Relaxed surfaces of Ba2TiPtO6 (Fm-3m)

Miller indices refer to the conventional cell with roughly a = 8.0 Å. A slab's termination, or an adsorbate's site, needn't be the most stable one. Unless it was free, the lattice is the bulk crystal's, which may come from another functional.

A (211) slab (14 Ba, 42 O, 7 Pt and 7 Ti atoms), relaxed in r2SCAN+U:
70
Lattice="5.6721 0 0 0 13.8937 0 0 0 27.2846" pbc="T T F"
O 2.918 1.647 7.274
O 2.92 8.591 7.514
Ba 2.918 6.211 8.338
Pt 2.917 2.93 8.506
Ba 2.917 13.029 8.673
O 0.084 6.058 8.755
O 0.08 13.009 8.87
Ti 2.917 9.555 8.952
O 1.418 3.568 9.363
O 4.416 3.571 9.361
O 1.482 10.588 9.413
O 4.351 10.588 9.415
Ti 0.082 4.972 10.142
O 2.916 8.176 10.21
Pt 0.081 11.703 10.348
Ba 0.081 1.256 10.406
Ba 0.081 8.292 10.387
O 2.917 1.05 10.47
O 1.516 5.837 11.029
O 4.319 5.838 11.027
O 1.522 12.752 11.265
O 4.314 12.752 11.266
O 0.081 3.505 11.949
Pt 2.917 6.993 11.908
Ti 2.918 0.07 11.97
Ba 2.918 3.496 11.986
O 0.082 10.395 12.066
Ba 2.917 10.546 12.122
O 1.525 1.144 12.845
O 4.31 1.144 12.845
O 1.486 8.142 12.761
O 4.349 8.143 12.761
O 2.918 5.819 13.507
Pt 0.081 2.316 13.642
Ba 0.081 5.74 13.593
Ti 0.082 9.262 13.642
Ba 0.081 12.785 13.692
O 2.918 12.706 13.777
O 1.525 3.487 14.439
O 4.31 3.487 14.439
O 1.486 10.383 14.523
O 4.349 10.382 14.524
Ba 2.917 7.979 15.163
O 0.082 8.13 15.218
O 0.081 1.126 15.335
Ba 2.918 1.135 15.298
Ti 2.918 4.561 15.314
Pt 2.917 11.532 15.376
O 1.522 5.773 16.019
O 4.314 5.773 16.018
O 1.516 12.688 16.255
O 4.319 12.687 16.258
O 2.917 3.582 16.814
Ba 0.081 3.375 16.879
Pt 0.081 6.822 16.937
Ba 0.081 10.233 16.898
O 2.916 10.349 17.075
Ti 0.082 13.553 17.142
O 1.418 1.063 17.922
O 4.416 1.06 17.924
O 1.482 7.937 17.872
O 4.351 7.937 17.87
Ti 2.917 8.97 18.332
O 0.08 5.516 18.414
O 0.084 12.467 18.53
Ba 2.917 5.496 18.612
Pt 2.917 1.702 18.779
Ba 2.918 12.314 18.946
O 2.92 9.934 19.77
O 2.918 2.984 20.011

A (211) slab (14 Ba, 42 O, 7 Pt and 7 Ti atoms), relaxed in r2SCAN+U with the first 30 atoms held:
70
Lattice="5.6721 0 0 0 13.8937 0 0 0 26.4774" pbc="T T F"
O 0 1.142 11.221
Ba 2.836 1.158 11.198
Ti 2.836 4.631 11.198
O 0 8.121 11.175
Ba 2.836 8.105 11.198
Pt 2.836 11.578 11.198
O 1.438 5.773 12.005
O 4.234 5.773 12.005
O 1.398 12.752 12.028
O 4.274 12.752 12.028
Ti 0 0 12.835
Ba 0 3.473 12.835
O 2.836 3.49 12.812
Pt 0 6.947 12.835
Ba 0 10.42 12.835
O 2.836 10.404 12.858
O 1.398 1.142 13.642
O 4.274 1.142 13.642
O 1.438 8.121 13.665
O 4.234 8.121 13.665
O 0 12.752 14.45
Pt 2.836 2.316 14.472
O 0 5.773 14.495
Ba 2.836 5.789 14.472
Ti 2.836 9.262 14.472
Ba 2.836 12.736 14.472
O 1.398 3.49 15.303
O 4.274 3.49 15.303
O 1.438 10.404 15.28
O 4.234 10.404 15.28
Ba 2.836 10.485 7.718
Ba 2.836 3.572 7.802
O 0 3.682 7.954
O 0 10.769 8.007
Ti 2.836 0.237 8.19
O 1.43 8.503 8.279
O 4.243 8.503 8.279
O 1.402 1.241 8.497
O 4.27 1.241 8.497
Pt 2.836 7.115 8.467
Ti 0 9.508 9.284
O 2.836 12.748 9.336
O 2.836 5.436 9.373
Pt 0 2.389 9.469
Ba 0 5.851 9.594
Ba 0 12.756 9.707
O 1.438 3.463 10.322
O 4.234 3.463 10.322
O 1.427 10.444 10.295
O 4.245 10.444 10.295
O 2.836 8.262 15.945
O 2.836 1.099 16.032
Pt 0 11.514 16.157
Ba 0 1.103 16.333
Ti 0 4.487 16.294
Ba 0 8.002 16.283
O 1.469 12.538 16.933
O 4.203 12.538 16.933
O 1.488 5.649 16.996
O 4.184 5.649 16.996
O 0 10.312 17.639
Ti 2.836 0.085 17.676
O 0 3.475 17.691
Ba 2.836 10.209 17.836
Pt 2.836 6.692 17.95
Ba 2.836 3.273 18.152
O 1.549 0.955 18.461
O 4.123 0.955 18.461
O 1.509 7.727 18.629
O 4.163 7.727 18.629

A (210) slab (24 Ba, 72 O, 12 Pt and 12 Ti atoms), relaxed in r2SCAN+U:
120
Lattice="9.8243 0 0 3.2748 14.6453 0 0 0 26.5871" pbc="T T F"
O 1.981 0.856 7.715
O 8.532 8.185 7.707
Ba 5.169 4.522 7.899
Ba 11.729 11.843 7.913
O 2.604 3.566 8.297
O 9.156 10.893 8.298
Pt 3.543 1.517 8.395
Pt 10.093 8.841 8.39
O 10.794 6.838 8.497
O 7.518 14.166 8.504
O 7.505 3.447 8.759
O 5.878 6.831 8.768
O 4.219 10.769 8.79
O 12.43 14.157 8.779
Ti 1.866 5.233 8.928
Ti 8.416 12.56 8.929
Ba 9.915 1.978 9.365
O 5.034 2.274 9.417
Ba 6.632 9.305 9.364
O 11.58 9.592 9.415
O 3.364 5.849 9.625
Ba 8.277 6.016 9.601
O 9.913 13.178 9.628
Ba 5.001 13.331 9.617
Ti 6.79 2.929 10.289
O 10.665 4.658 10.317
Ti 3.507 10.243 10.325
O 7.393 11.984 10.318
O 7.453 1.158 10.524
O 5.726 4.704 10.511
Pt 4.978 6.593 10.534
O 4.186 8.474 10.524
O 12.272 12.035 10.524
Pt 11.523 13.92 10.542
O 8.956 8.437 10.748
O 2.409 1.112 10.764
O 8.151 3.66 11.412
O 6.591 7.308 11.416
O 4.883 10.981 11.43
O 3.314 14.627 11.43
Ba 4.946 0.1 11.477
Ba 3.356 3.584 11.492
Ba 1.67 7.418 11.467
Ba 9.907 10.901 11.48
Ti 1.615 0.749 12.337
Pt 9.827 4.373 12.269
O 9.035 6.224 12.27
O 4.088 6.259 12.349
Ti 8.173 8.067 12.329
Pt 6.561 11.695 12.281
O 5.763 13.548 12.289
O 0.782 2.517 12.359
O 2.368 9.797 12.414
O 7.349 9.846 12.36
O 10.626 13.583 12.356
O 5.63 2.482 12.459
O 1.674 5.113 13.109
O 8.228 12.442 13.115
Ba 6.532 5.081 13.223
Ba 3.252 12.401 13.226
Ba 8.15 1.467 13.259
Ba 4.893 8.793 13.253
O 3.182 1.436 13.4
O 9.745 8.749 13.379
O 9.036 4.063 14.066
O 7.334 7.626 14.131
O 10.625 11.34 14.139
O 5.783 11.391 14.081
O 0.783 0.287 14.158
O 5.653 0.324 14.228
Pt 4.853 2.18 14.244
O 4.084 4.036 14.152
Ti 3.25 5.818 14.165
O 2.383 7.641 14.212
Pt 11.406 9.482 14.222
Ti 9.787 13.097 14.171
Ba 1.493 2.975 14.971
Ba 9.767 6.454 14.992
Ba 8.11 10.275 14.992
Ba 6.467 13.793 14.965
O 6.534 2.909 15.082
O 4.825 6.601 15.087
O 3.262 10.184 15.055
O 11.381 13.861 15.073
O 2.473 5.429 15.731
O 8.999 12.742 15.755
O 8.936 1.808 15.99
O 7.242 5.435 15.965
Pt 6.461 7.328 15.958
O 5.766 9.271 16.008
O 3.985 12.696 15.98
Pt 12.986 14.574 15.971
Ti 4.555 10.89 16.145
Ti 7.927 3.66 16.171
O 10.631 9.236 16.189
O 4.029 1.857 16.287
Ba 6.477 0.59 16.773
O 8.061 8.088 16.835
O 1.502 0.669 16.889
Ba 3.187 7.835 16.942
O 9.661 4.226 17.05
Ba 4.846 4.613 17.094
Ba 11.249 11.843 17.171
O 6.529 11.858 17.404
Ti 2.861 1.497 17.636
Ti 9.673 8.417 17.588
O 7.194 3.137 17.704
O 5.598 7.099 17.74
O 3.916 10.415 17.703
O 12.054 14.322 17.736
O 10.527 6.809 17.878
Pt 1.338 4.938 18.087
O 2.123 3.024 18.251
Pt 7.358 13.213 18.324
Ba 9.402 1.997 18.619
Ba 6.513 9.361 18.627
O 9.105 13.084 18.635
O 2.918 5.576 18.762
O 9.254 9.593 18.789
O 3.41 0.195 18.948

A (110) slab (8 Ba, 24 O, 4 Pt and 4 Ti atoms), relaxed in r2SCAN+U:
40
Lattice="5.6721 0 0 0 8.0215 0 0 0 27.1838" pbc="T T F"
O 3.968 0 7.932
O 1.007 4.011 8.218
Pt 2.574 0 9.124
Ba 5.408 1.934 9.222
O 2.665 2.058 9.234
O 2.665 5.964 9.234
Ba 5.408 6.088 9.222
Ti 2.344 4.011 9.315
O 1.312 0 10.593
O 4.295 4.011 10.563
O 1.449 4.011 10.896
O 4.37 0 10.962
Ba 2.824 1.99 12.125
Ba 2.824 6.031 12.125
Ti 5.625 0 12.214
O 0.002 1.995 12.168
Pt 5.61 4.011 12.158
O 0.002 6.027 12.168
O 1.543 0 13.513
O 4.111 4.011 13.482
O 4.397 0 13.701
O 1.293 4.011 13.671
Pt 2.898 0 15.026
O 2.834 2.016 15.016
Ti 2.883 4.011 14.969
O 2.834 6.006 15.016
Ba 0.013 2.021 15.059
Ba 0.013 6.001 15.059
O 4.138 4.011 16.222
O 1.387 0 16.287
O 4.213 0 16.621
O 1.524 4.011 16.591
Ti 0.492 0 17.869
O 0.171 1.953 17.95
O 0.171 6.069 17.95
Ba 3.1 2.077 17.962
Ba 3.1 5.945 17.962
Pt 0.262 4.011 18.06
O 1.829 0 18.966
O 4.54 4.011 19.252

A (100) slab (6 Ba, 18 O, 3 Pt and 3 Ti atoms), relaxed in r2SCAN+U with the first 10 atoms held:
30
Lattice="5.6721 0 0 0 5.6721 0 0 0 25.855" pbc="T T F"
Ba 2.836 0 11.939
Ba 0 2.836 11.939
O 2.836 2.836 11.911
O 0 0 11.967
Ti 0 0 13.944
O 1.398 1.398 13.944
O 4.274 1.398 13.944
Pt 2.836 2.836 13.944
O 1.398 4.274 13.944
O 4.274 4.274 13.944
O 0 0 7.855
Ba 2.836 0 8.003
Ba 0 2.836 8.003
O 2.836 2.836 7.971
Pt 0 0 9.882
O 1.432 1.432 9.861
O 4.24 1.432 9.861
Ti 2.836 2.836 9.852
O 1.432 4.24 9.861
O 4.24 4.24 9.861
O 0 0 15.979
O 2.836 2.836 15.963
Ba 2.836 0 16.08
Ba 0 2.836 16.08
Ti 2.836 2.836 17.836
Pt 0 0 17.92
O 1.449 1.449 17.951
O 4.223 1.449 17.951
O 1.449 4.223 17.951
O 4.223 4.223 17.951
